Relaxed crystal structures

ReMn (Pm-3m), relaxed in r2SCAN:
{"group": "Pm-3m", "cell": {"a": 3.008}, "sites": [["Re", "1a", 0, 0, 0], ["Mn", "1b", 0.5, 0.5, 0.5]]}
